Relaxed surfaces of Pd5Si2 (C2/c)

Miller indices refer to the conventional cell with roughly a = 13.1 Å, b = 5.8 Å, c = 5.6 Å, beta = 97.7°. A slab's termination, or an adsorbate's site, needn't be the most stable one. Unless it was free, the lattice is the bulk crystal's, which may come from another functional.

A (111) slab (20 Pd and 8 Si atoms), relaxed in RPBE with the first 10 atoms held:
28
Lattice="7.1962 0 0 -1.6562 7.9606 0 0 0 21.2153" pbc="T T F"
Si 4.126 3.584 9.059
Pd 1.367 3.458 9.378
Pd 3.304 1.352 9.844
Pd 5.999 4.493 10.243
Pd 1.118 6.513 10.309
Pd 3.955 6.614 10.907
Pd 0.73 0.674 10.972
Pd 3.425 3.815 11.371
Pd 5.362 1.709 11.838
Si 2.603 1.583 12.157
Pd 2.998 2.488 7.276
Pd 5.588 4.459 7.403
Pd 1.105 7.579 7.625
Pd 2.93 5.441 8.13
Si 0.371 5.358 8.296
Si 1.177 1.24 8.474
Pd 5.615 7.065 8.631
Pd 6.031 1.811 8.91
Si 3.229 7.687 8.871
Pd 0.698 3.356 12.306
Si 1.843 5.44 12.345
Pd -0.542 6.063 12.584
Si 5.553 3.927 12.742
Si 4.702 7.77 12.919
Pd 2.143 7.687 13.085
Pd 3.968 5.549 13.59
Pd 1.141 0.708 13.813
Pd 3.731 2.679 13.94

A (111) slab (20 Pd and 8 Si atoms), relaxed in RPBE with the first 14 atoms held:
28
Lattice="7.1962 0 0 -1.6562 7.9606 0 0 0 21.2153" pbc="T T F"
Pd 2.998 2.488 6.026
Pd 5.588 4.459 6.153
Pd 1.105 7.579 6.375
Pd 2.93 5.441 6.88
Si 0.371 5.358 7.046
Si 1.177 1.24 7.224
Pd 5.615 7.065 7.381
Si 3.229 7.687 7.621
Pd 6.031 1.811 7.66
Si 4.126 3.584 7.809
Pd 1.367 3.458 8.128
Pd 3.304 1.352 8.594
Pd 5.999 4.493 8.993
Pd 1.118 6.513 9.059
Pd 0.736 0.755 9.673
Pd 3.977 6.733 9.671
Pd 3.365 3.984 10.079
Pd 5.49 1.907 10.475
Si 2.512 1.836 10.875
Pd 0.682 3.529 11.089
Si 1.807 5.601 11.17
Pd -0.584 6.216 11.311
Si 5.506 4.099 11.466
Pd 2.138 7.911 11.653
Si 4.66 7.954 11.662
Pd 3.927 5.721 12.349
Pd 1.128 0.846 12.531
Pd 3.805 2.784 12.626

A (111) slab with H added as an adsorbate (1 H, 20 Pd and 8 Si atoms), relaxed in RPBE with the first 14 atoms held:
29
Lattice="7.1962 0 0 -1.6562 7.9606 0 0 0 21.2153" pbc="T T F"
Pd 2.998 2.488 6.026
Pd 5.588 4.459 6.153
Pd 1.105 7.579 6.375
Pd 2.93 5.441 6.88
Si 0.371 5.358 7.046
Si 1.177 1.24 7.224
Pd 5.615 7.065 7.381
Si 3.229 7.687 7.621
Pd 6.031 1.811 7.66
Si 4.126 3.584 7.809
Pd 1.367 3.458 8.128
Pd 3.304 1.352 8.594
Pd 5.999 4.493 8.993
Pd 1.118 6.513 9.059
Pd 0.718 0.724 9.68
Pd 3.919 6.768 9.706
Pd 3.385 3.984 10.093
Pd 5.512 1.898 10.495
Si 2.483 1.84 10.799
Pd 0.69 3.553 11.113
Si 1.832 5.63 11.172
Pd -0.59 6.208 11.295
Si 5.506 4.074 11.475
Si 4.734 7.932 11.688
Pd 2.155 7.931 11.772
Pd 3.953 5.695 12.361
Pd 1.236 0.872 12.555
Pd 3.668 2.704 12.646
H 3.143 1.044 13.225
